Relaxed structures from a DFT study of P on Si's site at the extrinsic stacking fault on (111) in SiC (F-43m)

They can include metastable forms and reference structures, such as a clean host or a free molecule. Learned potentials proposed many of the starting structures, and made any amorphous part.

A guest at one site (C120PSi119, charge +1), relaxed in r2SCAN:
240
Lattice="9.2414 -5.3355 0 0 10.671 0 0 0 25.1666" pbc="T T T"
C 4.618 -2.655 1.88
C 7.714 -2.671 1.88
C 6.166 -0.002 1.88
C 3.081 0.06 1.902
C 1.593 2.638 1.902
C 4.569 2.638 1.902
C 7.689 2.665 1.88
C 0.009 5.327 1.88
C 3.081 5.341 1.88
C 6.152 5.327 1.88
C 9.237 5.333 1.88
C 1.544 8.016 1.88
Si 6.161 -3.557 2.512
Si 9.237 -3.573 2.519
Si 4.638 -0.885 2.519
Si 7.708 -0.893 2.512
P 3.081 1.779 2.509
Si 6.166 1.763 2.519
Si 7.695 4.443 2.512
Si 1.552 4.459 2.519
Si 4.609 4.459 2.519
Si 0 7.114 2.512
Si 3.081 7.122 2.512
Si 1.524 9.786 2.519
C 3.081 1.779 4.331
C 6.161 -3.557 4.394
C 9.24 -3.557 4.396
C 4.622 -0.89 4.396
C 7.702 -0.89 4.395
C 6.163 1.779 4.396
C 1.54 4.448 4.396
C 4.622 4.447 4.396
C 7.701 4.446 4.395
C 0 7.114 4.394
C 3.081 7.115 4.395
C 1.54 9.781 4.396
Si 6.165 -1.781 5.03
Si 9.239 -1.777 5.03
Si 1.525 0.881 5.02
Si 4.636 0.881 5.02
Si 7.706 0.888 5.03
Si 3.081 3.575 5.02
Si 6.164 3.559 5.03
Si 9.238 3.555 5.03
Si 1.54 6.23 5.03
Si 4.621 6.229 5.03
Si 7.697 6.223 5.03
Si 3.081 8.89 5.03
C 7.702 -4.445 6.909
C 3.081 -1.779 6.909
C 6.16 -1.778 6.909
C 1.547 0.893 6.897
C 4.614 0.893 6.897
C 7.701 0.89 6.909
C 3.081 3.549 6.897
C 0 3.557 6.909
C 6.162 3.557 6.909
C 1.54 6.224 6.909
C 4.621 6.224 6.909
C 0.001 8.893 6.909
Si 4.621 -2.668 7.543
Si 7.701 -2.667 7.543
Si 0.001 0 7.538
Si 3.081 -0.001 7.539
Si 6.161 0 7.538
Si 1.539 2.669 7.539
Si 4.622 2.669 7.539
Si 7.702 2.668 7.543
Si 0 5.336 7.543
Si 3.081 5.335 7.538
Si 6.162 5.336 7.543
Si 1.541 8.003 7.543
C 4.621 -2.668 9.423
C 7.701 -2.667 9.423
C 0.003 0.002 9.419
C 3.081 0.001 9.42
C 6.159 0.002 9.419
C 1.541 2.668 9.42
C 4.62 2.668 9.42
C 7.702 2.668 9.423
C 0 5.336 9.423
C 3.081 5.333 9.419
C 6.162 5.336 9.423
C 1.541 8.003 9.423
Si 6.161 -3.557 10.06
Si 1.541 -0.889 10.058
Si 4.62 -0.889 10.058
Si 7.7 -0.888 10.058
Si 0.001 1.779 10.058
Si 3.081 1.779 10.058
Si 6.161 1.779 10.058
Si 1.54 4.446 10.058
Si 4.621 4.446 10.058
Si 7.703 4.447 10.058
Si 0 7.114 10.06
Si 3.081 7.113 10.058
C 6.161 -3.557 11.949
C 1.541 -0.889 11.948
C 4.621 -0.889 11.948
C 7.701 -0.889 11.947
C 0.001 1.779 11.948
C 3.081 1.779 11.947
C 6.161 1.779 11.948
C 1.54 4.446 11.948
C 4.621 4.446 11.948
C 7.702 4.447 11.947
C 0 7.114 11.949
C 3.081 7.113 11.947
Si 4.621 -2.668 12.575
Si 7.701 -2.667 12.575
Si 0.001 0 12.576
Si 3.081 0 12.576
Si 6.161 0 12.576
Si 1.541 2.668 12.576
Si 4.621 2.668 12.576
Si 7.702 2.668 12.575
Si 0 5.336 12.575
Si 3.081 5.335 12.576
Si 6.161 5.336 12.575
Si 1.541 8.003 12.575
C 4.621 -2.668 14.461
C 7.701 -2.668 14.461
C 0 0 14.461
C 3.081 0 14.461
C 6.161 0 14.461
C 1.541 2.668 14.461
C 4.621 2.668 14.461
C 7.701 2.668 14.461
C 0 5.335 14.461
C 3.081 5.335 14.461
C 6.161 5.335 14.461
C 1.541 8.003 14.461
Si 7.701 -4.446 15.093
Si 3.081 -1.778 15.093
Si 6.161 -1.778 15.093
Si 1.54 0.889 15.093
Si 4.621 0.889 15.093
Si 7.701 0.889 15.093
Si 0 3.557 15.093
Si 3.081 3.557 15.093
Si 6.161 3.557 15.093
Si 1.54 6.225 15.093
Si 4.621 6.225 15.093
Si 0 8.893 15.093
C 7.701 -4.446 16.987
C 3.081 -1.778 16.987
C 6.161 -1.778 16.987
C 1.54 0.889 16.988
C 4.621 0.889 16.988
C 7.701 0.889 16.987
C 0 3.557 16.987
C 3.081 3.557 16.988
C 6.161 3.557 16.987
C 1.54 6.225 16.987
C 4.621 6.225 16.987
C 0 8.893 16.987
Si 4.621 -2.668 17.61
Si 7.701 -2.668 17.61
Si 0 0 17.611
Si 3.081 0 17.61
Si 6.161 0 17.611
Si 1.54 2.668 17.61
Si 4.621 2.668 17.61
Si 7.701 2.668 17.61
Si 0 5.336 17.61
Si 3.081 5.336 17.611
Si 6.161 5.336 17.61
Si 1.54 8.003 17.61
C 4.621 -2.668 19.501
C 7.701 -2.668 19.501
C -0.001 0 19.502
C 3.081 0 19.501
C 6.162 0 19.502
C 1.54 2.668 19.501
C 4.621 2.668 19.501
C 7.701 2.668 19.501
C 0 5.336 19.501
C 3.081 5.337 19.502
C 6.161 5.336 19.501
C 1.54 8.003 19.501
Si 6.161 -3.557 20.124
Si 1.54 -0.89 20.124
Si 4.621 -0.89 20.124
Si 7.703 -0.89 20.125
Si 0 1.779 20.124
Si 3.081 1.779 20.122
Si 6.162 1.779 20.124
Si 1.54 4.447 20.124
Si 4.621 4.447 20.124
Si 7.7 4.446 20.125
Si 0 7.114 20.124
Si 3.081 7.116 20.125
C 6.161 -3.557 22.017
C 1.54 -0.889 22.018
C 4.622 -0.889 22.018
C 7.704 -0.891 22.021
C -0.001 1.778 22.018
C 3.081 1.779 22.017
C 6.162 1.778 22.018
C 1.541 4.447 22.018
C 4.621 4.447 22.018
C 7.699 4.445 22.021
C 0 7.114 22.017
C 3.081 7.117 22.021
Si 3.081 -1.775 22.641
Si 6.163 -1.779 22.639
Si 1.539 0.889 22.633
Si 4.622 0.889 22.633
Si 7.703 0.888 22.639
Si 0.003 3.555 22.641
Si 3.081 3.559 22.633
Si 6.158 3.555 22.641
Si 9.24 3.556 22.639
Si 1.54 6.227 22.639
Si 4.621 6.227 22.639
Si 7.7 6.224 22.639
C 3.081 -1.77 24.544
C 6.164 -1.779 24.533
C 1.539 0.888 24.531
C 4.623 0.888 24.531
C 7.704 0.887 24.533
C 0.008 3.553 24.544
C 3.081 3.559 24.531
C 6.154 3.553 24.544
C 9.238 3.556 24.533
C 1.541 6.228 24.533
C 4.62 6.228 24.533
C 7.699 6.223 24.533
Si 3.081 0.012 25.142
Si 1.551 2.662 25.142
Si 4.611 2.662 25.142
Si 4.623 -2.664 25.156
Si 7.703 -2.671 25.156
Si 6.166 -0.003 25.153
Si 7.7 2.664 25.156
Si 0.004 5.336 25.156
Si 3.081 5.342 25.153
Si 6.157 5.336 25.156
Si 9.236 5.333 25.153
Si 1.538 8.007 25.156

A guest at one site (C120PSi119, charge +1), relaxed in r2SCAN:
240
Lattice="9.2414 -5.3355 0 0 10.671 0 0 0 25.1666" pbc="T T T"
Si 7.713 -2.655 0.004
Si 3.085 -0.016 0.004
Si 1.529 2.681 0.004
Si 7.685 2.672 0.004
Si 6.156 5.32 0.004
Si 1.557 8.007 0.004
C 0 0 1.815
C 4.622 -2.668 1.88
C 7.7 -2.666 1.88
C 3.082 0.001 1.88
C 6.161 0 1.879
C 1.541 2.669 1.88
C 4.62 2.668 1.88
C 7.701 2.667 1.88
C 0 5.337 1.88
C 3.08 5.336 1.879
C 6.159 5.336 1.88
C 1.541 8.002 1.88
Si 6.159 -3.555 2.515
Si 1.555 -0.898 2.505
Si 4.625 -0.891 2.514
Si 7.701 -0.884 2.514
Si 0 1.796 2.505
Si 3.083 1.78 2.515
Si 6.157 1.776 2.514
Si 4.617 4.445 2.514
Si 7.686 4.438 2.505
Si 1.541 4.451 2.514
Si 0 7.112 2.515
Si 3.084 7.112 2.514
C 6.161 -3.556 4.394
C 1.533 -0.885 4.382
C 4.62 -0.888 4.394
C 7.701 -0.889 4.394
C 0 1.771 4.382
C 3.081 1.779 4.394
C 6.162 1.779 4.394
C 1.541 4.446 4.394
C 4.621 4.447 4.394
C 7.708 4.451 4.382
C 0 7.114 4.394
C 3.08 7.115 4.394
Si 7.7 -4.445 5.024
Si 3.08 -1.778 5.023
Si 6.16 -1.778 5.028
Si 1.542 0.891 5.024
Si 4.621 0.89 5.028
Si 7.701 0.889 5.028
Si 0 3.557 5.023
Si 3.081 3.558 5.028
Si 6.162 3.558 5.023
Si 1.54 6.225 5.028
Si 4.62 6.226 5.028
Si 0 8.892 5.024
C 7.702 -4.446 6.906
C 3.078 -1.776 6.905
C 6.16 -1.778 6.909
C 1.54 0.889 6.906
C 4.621 0.89 6.909
C 7.701 0.889 6.909
C 0 3.555 6.905
C 3.081 3.558 6.909
C 6.164 3.559 6.905
C 1.54 6.225 6.909
C 4.62 6.226 6.909
C 0 8.894 6.906
Si 4.62 -2.667 7.539
Si 7.701 -2.668 7.539
Si 0 0.001 7.539
Si 3.08 0.001 7.539
Si 6.161 0.001 7.541
Si 1.541 2.668 7.539
Si 4.622 2.669 7.539
Si 7.702 2.668 7.539
Si 0 5.335 7.539
Si 3.081 5.336 7.54
Si 6.161 5.337 7.539
Si 1.54 8.004 7.539
C 4.62 -2.667 9.422
C 7.701 -2.668 9.422
C 0 0 9.422
C 3.08 0.001 9.422
C 6.161 0 9.424
C 1.54 2.668 9.422
C 4.622 2.669 9.422
C 7.702 2.668 9.422
C 0 5.335 9.422
C 3.081 5.336 9.424
C 6.161 5.336 9.422
C 1.54 8.004 9.422
Si 6.161 -3.556 10.057
Si 1.54 -0.889 10.057
Si 4.621 -0.889 10.057
Si 7.701 -0.889 10.057
Si 0 1.779 10.057
Si 3.081 1.779 10.056
Si 6.161 1.779 10.057
Si 1.54 4.446 10.057
Si 4.621 4.447 10.057
Si 7.701 4.447 10.057
Si 0 7.114 10.057
Si 3.08 7.115 10.057
C 6.161 -3.557 11.949
C 1.54 -0.889 11.949
C 4.621 -0.889 11.949
C 7.701 -0.889 11.949
C 0 1.779 11.949
C 3.081 1.779 11.949
C 6.161 1.779 11.949
C 1.54 4.446 11.949
C 4.621 4.447 11.949
C 7.701 4.447 11.949
C 0 7.114 11.949
C 3.08 7.114 11.949
Si 4.621 -2.667 12.574
Si 7.701 -2.668 12.574
Si 0 0 12.574
Si 3.081 0 12.574
Si 6.161 0 12.574
Si 1.54 2.668 12.574
Si 4.621 2.668 12.574
Si 7.701 2.668 12.574
Si 0 5.336 12.574
Si 3.081 5.336 12.574
Si 6.161 5.336 12.574
Si 1.54 8.004 12.574
C 4.621 -2.668 14.462
C 7.701 -2.668 14.462
C 0 0 14.462
C 3.081 0 14.462
C 6.161 0 14.462
C 1.54 2.668 14.462
C 4.621 2.668 14.462
C 7.701 2.668 14.462
C 0 5.336 14.462
C 3.081 5.336 14.462
C 6.161 5.336 14.462
C 1.541 8.003 14.462
Si 7.701 -4.446 15.092
Si 3.081 -1.779 15.092
Si 6.161 -1.778 15.092
Si 1.541 0.889 15.092
Si 4.621 0.889 15.092
Si 7.701 0.889 15.092
Si 0 3.557 15.092
Si 3.081 3.557 15.092
Si 6.161 3.557 15.092
Si 1.54 6.225 15.092
Si 4.621 6.225 15.092
Si 0 8.893 15.092
C 7.701 -4.446 16.988
C 3.081 -1.779 16.989
C 6.161 -1.779 16.988
C 1.541 0.889 16.988
C 4.621 0.889 16.988
C 7.701 0.889 16.988
C 0 3.558 16.989
C 3.081 3.557 16.988
C 6.16 3.557 16.989
C 1.541 6.225 16.988
C 4.621 6.225 16.988
C 0 8.892 16.988
Si 4.622 -2.669 17.61
Si 7.701 -2.667 17.608
Si 0 0 17.607
Si 3.081 0 17.608
Si 6.161 0 17.608
Si 1.541 2.668 17.608
Si 4.62 2.667 17.61
Si 7.701 2.667 17.608
Si 0 5.337 17.61
Si 3.081 5.335 17.608
Si 6.161 5.335 17.608
Si 1.541 8.003 17.608
C 4.624 -2.669 19.505
C 7.701 -2.667 19.502
C 0 0 19.501
C 3.081 -0.001 19.502
C 6.161 0 19.501
C 1.54 2.669 19.502
C 4.618 2.666 19.505
C 7.7 2.667 19.502
C 0 5.339 19.505
C 3.081 5.335 19.501
C 6.16 5.335 19.502
C 1.541 8.003 19.502
Si 6.164 -3.559 20.125
Si 1.542 -0.89 20.118
Si 4.623 -0.89 20.124
Si 7.701 -0.887 20.124
Si 0 1.78 20.118
Si 3.077 1.777 20.125
Si 6.159 1.777 20.124
Si 1.54 4.448 20.124
Si 4.619 4.445 20.124
Si 7.7 4.445 20.118
Si 0 7.118 20.125
Si 3.082 7.113 20.124
C 6.169 -3.561 22.029
C 1.542 -0.89 22.016
C 4.623 -0.891 22.018
C 7.702 -0.886 22.018
C 0 1.781 22.016
C 3.073 1.774 22.029
C 6.158 1.778 22.018
C 1.539 4.449 22.018
C 4.619 4.444 22.018
C 7.699 4.445 22.016
C 0 7.123 22.029
C 3.084 7.113 22.018
Si 7.712 -4.452 22.626
Si 3.086 -1.781 22.638
Si 6.165 -1.778 22.641
Si 1.53 0.883 22.626
Si 4.619 0.886 22.64
Si 7.699 0.893 22.64
Si 0 3.563 22.638
Si 3.077 3.557 22.64
Si 6.156 3.554 22.638
Si 1.543 6.228 22.64
Si 4.623 6.221 22.64
Si 0 8.904 22.626
C 3.085 -1.781 24.531
C 6.17 -1.787 24.531
C 4.609 0.886 24.531
C 7.704 0.901 24.531
C 3.072 3.548 24.531
C 0 3.562 24.531
C 6.157 3.555 24.531
C 1.537 6.237 24.531
C 4.633 6.222 24.531
C 7.753 -4.476 24.553
C 1.488 0.859 24.553
C 0 8.953 24.553
Si 4.627 -2.671 25.163
P 0 0 25.16
Si 6.161 0 25.163
Si 4.614 2.664 25.163
Si 0 5.344 25.163
Si 3.081 5.336 25.163
